Rb2CaCl2Br2 (I4/mmm)

Rb2CaCl2Br2 was built from Rb2MgCl2Br2 (I4/mmm; itself a constructed crystal) by replacing Mg by Ca.

Method
We optimised the atoms and lattice with plane-wave r2SCAN in our DFT code, keeping the symmetry. For comparison we relaxed it with the hybrid HSE06 (VASP), PBEsol (our DFT code) and SCAN+rVV10 (VASP).

Computing times, on virtual CPUs of a shared AMD EPYC server
Method | k-points | One run
r2SCAN (our DFT code) | 5×5×5 | 27 s on 1 CPU
PBEsol (our DFT code) | 5×5×5 | 20 s on 1 CPU
SCAN+rVV10 (VASP) | 5×5×5 | not given
r2SCAN+rVV10 (VASP) | 5×5×5 | not given
HSE06 (VASP) | 3×3×3 | not given
One run is the wall time to compute the 7-atom cell from scratch, at fixed geometry with those k-points, plus any analysis of its bands, orbitals and charges, which differs between methods. Semilocal runs correct the energies, forces and stresses of HSE06 (VASP) for a coarse k-mesh, and a single run's time leaves them out.

The formation energy's elemental references include the Br2 molecule. SCAN+rVV10 is the meta-GGA SCAN with nonlocal correlation for dispersion forces. SCAN+rVV10 typically makes a semiconductor's gap 0.8 eV too narrow. The HSE06 k-mesh is coarse, which can put its gap about 0.05 eV off.

Properties
Property | r2SCAN | HSE06 | PBEsol | SCAN+rVV10
Band gap (eV) | 5.18 | 5.65 | 4.45 | 5.13
Formation energy (eV/atom) | −2.387 | −2.208 | −2.137 | −2.422
Volume per atom (Å³) | 35.29 | 36.10 | 34.25 | 34.36
Bulk modulus (GPa) | n/a | n/a | 19 | n/a
Harmonic-mean electron mass (m_e) | 0.403 | 0.399 | 0.384 | 0.398
Harmonic-mean hole mass (m_e) | n/a | n/a | 2.08 | n/a
Mean electronic permittivity | 2.52 | n/a | 2.72 | n/a
Shear modulus (GPa) | n/a | n/a | 9 | n/a
Debye temperature from elasticity (K) | n/a | n/a | 174 | n/a
Highest TO phonon at Γ (cm⁻¹) | 298 | 281 | 295 | n/a

In r2SCAN the valence edge is mainly Br p; the conduction edge is mainly Rb s.

Stability
At 0 K, r2SCAN finds no imaginary vibration at the zone centre.

Structure
The crystal is tetragonal (I4/mmm). Its primitive cell in extended XYZ format, in Å:
7
Lattice="0 -5.3309 0 -5.3309 0 0 2.6655 -2.6655 -8.6932" pbc="T T T"
Ca 0 0 0
Cl 0 -2.665 0
Cl -2.665 0 0
Br -2.665 -2.665 -5.816
Br 0 -5.331 -2.877
Rb -2.665 -2.665 -2.407
Rb 0 -5.331 -6.286

Ca has 2 Br at 2.88 and 4 Cl at 2.67 Å.